Relaxed structures from a DFT study of a free-standing 1.5 nm diameter [0001] nanowire of Os (P63/mmc); 54 atoms per repeat

They can include metastable forms, forms that only their symmetry keeps from distorting, and reference structures, such as a clean host or a free molecule. Many lattices were held, and may come from another functional.

A wire (54 Os atoms), relaxed in PBEsol:
54
Lattice="4.3192 0 0 0 24.8 0 0 -12.4 21.4774" pbc="T F F"
Os 3.239 3.551 4.593
Os 3.239 6.2 4.588
Os 3.239 8.849 4.593
Os 1.08 4.858 5.22
Os 1.08 7.542 5.22
Os 1.08 2.202 5.371
Os 1.08 10.198 5.371
Os 3.239 2.091 6.817
Os 3.239 4.848 6.811
Os 3.239 7.552 6.811
Os 3.239 10.309 6.817
Os 1.08 3.474 7.604
Os 1.08 6.2 7.616
Os 1.08 8.926 7.604
Os 1.08 0.873 7.663
Os 1.08 11.527 7.663
Os 3.239 0.75 9.141
Os 3.239 11.65 9.141
Os 3.239 3.496 9.177
Os 3.239 6.2 9.177
Os 3.239 8.904 9.177
Os 1.08 2.122 9.945
Os 1.08 10.278 9.945
Os 1.08 -0.447 9.96
Os 1.08 4.848 9.958
Os 1.08 7.552 9.958
Os 1.08 12.847 9.96
Os 3.239 -0.447 11.517
Os 3.239 2.122 11.532
Os 3.239 4.848 11.519
Os 3.239 7.552 11.519
Os 3.239 10.278 11.532
Os 3.239 12.847 11.517
Os 1.08 0.75 12.336
Os 1.08 3.496 12.3
Os 1.08 6.2 12.3
Os 1.08 8.904 12.3
Os 1.08 11.65 12.336
Os 3.239 0.873 13.814
Os 3.239 11.527 13.814
Os 3.239 3.474 13.873
Os 3.239 6.2 13.861
Os 3.239 8.926 13.873
Os 1.08 2.091 14.66
Os 1.08 4.848 14.667
Os 1.08 7.552 14.667
Os 1.08 10.309 14.66
Os 3.239 2.202 16.106
Os 3.239 10.198 16.106
Os 3.239 4.858 16.258
Os 3.239 7.542 16.258
Os 1.08 3.551 16.884
Os 1.08 6.2 16.89
Os 1.08 8.849 16.884

A wire (54 Os atoms), relaxed in r2SCAN:
54
Lattice="4.3192 0 0 0 24.8 0 0 -12.4 21.4774" pbc="T F F"
Os 3.239 3.55 4.564
Os 3.239 6.2 4.556
Os 3.239 8.85 4.564
Os 1.08 4.861 5.195
Os 1.08 7.539 5.195
Os 1.08 2.178 5.356
Os 1.08 10.222 5.356
Os 3.239 2.068 6.807
Os 3.239 4.842 6.794
Os 3.239 7.558 6.794
Os 3.239 10.332 6.807
Os 1.08 0.846 7.648
Os 1.08 3.462 7.59
Os 1.08 6.2 7.601
Os 1.08 8.938 7.59
Os 1.08 11.554 7.647
Os 3.239 0.729 9.127
Os 3.239 11.671 9.127
Os 3.239 3.482 9.17
Os 3.239 6.2 9.172
Os 3.239 8.918 9.17
Os 1.08 -0.473 9.947
Os 1.08 2.105 9.942
Os 1.08 10.295 9.942
Os 1.08 12.873 9.947
Os 1.08 4.843 9.955
Os 1.08 7.557 9.955
Os 3.239 -0.473 11.531
Os 3.239 2.105 11.535
Os 3.239 4.843 11.522
Os 3.239 7.557 11.522
Os 3.239 10.295 11.535
Os 3.239 12.873 11.531
Os 1.08 3.482 12.308
Os 1.08 6.2 12.305
Os 1.08 8.918 12.308
Os 1.08 0.729 12.351
Os 1.08 11.671 12.351
Os 3.239 0.846 13.83
Os 3.239 11.554 13.83
Os 3.239 3.462 13.887
Os 3.239 6.2 13.877
Os 3.239 8.938 13.887
Os 1.08 2.068 14.671
Os 1.08 4.842 14.684
Os 1.08 7.558 14.684
Os 1.08 10.332 14.671
Os 3.239 2.178 16.121
Os 3.239 10.222 16.121
Os 3.239 4.861 16.283
Os 3.239 7.539 16.283
Os 1.08 3.55 16.913
Os 1.08 6.2 16.921
Os 1.08 8.85 16.914

A wire (54 Os atoms, net moment 8.3 μB), relaxed in r2SCAN:
54
Lattice="4.3192 0 0 0 24.8 0 0 -12.4 21.4774" pbc="T F F"
Os 3.239 3.549 4.556
Os 3.239 6.2 4.554
Os 3.239 8.851 4.556
Os 1.08 4.855 5.204
Os 1.08 7.545 5.204
Os 1.08 2.171 5.352
Os 1.08 10.229 5.351
Os 3.239 2.08 6.807
Os 3.239 4.834 6.796
Os 3.239 7.566 6.796
Os 3.239 10.32 6.807
Os 1.08 0.844 7.647
Os 1.08 3.468 7.585
Os 1.08 6.2 7.596
Os 1.08 8.932 7.585
Os 1.08 11.556 7.647
Os 3.239 0.735 9.136
Os 3.239 11.665 9.136
Os 3.239 3.478 9.167
Os 3.239 6.2 9.175
Os 3.239 8.922 9.167
Os 1.08 -0.48 9.943
Os 1.08 2.102 9.95
Os 1.08 10.298 9.95
Os 1.08 12.88 9.943
Os 1.08 4.845 9.957
Os 1.08 7.555 9.957
Os 3.239 -0.48 11.534
Os 3.239 2.102 11.528
Os 3.239 4.845 11.521
Os 3.239 7.555 11.521
Os 3.239 10.298 11.528
Os 3.239 12.88 11.534
Os 1.08 0.735 12.341
Os 1.08 3.478 12.31
Os 1.08 6.2 12.303
Os 1.08 8.922 12.31
Os 1.08 11.665 12.341
Os 3.239 0.844 13.831
Os 3.239 11.556 13.831
Os 3.239 3.468 13.893
Os 3.239 6.2 13.882
Os 3.239 8.932 13.893
Os 1.08 2.08 14.67
Os 1.08 4.834 14.682
Os 1.08 7.566 14.682
Os 1.08 10.32 14.67
Os 3.239 2.171 16.126
Os 3.239 10.229 16.126
Os 3.239 4.855 16.273
Os 3.239 7.545 16.273
Os 1.08 3.549 16.921
Os 1.08 6.2 16.923
Os 1.08 8.851 16.921
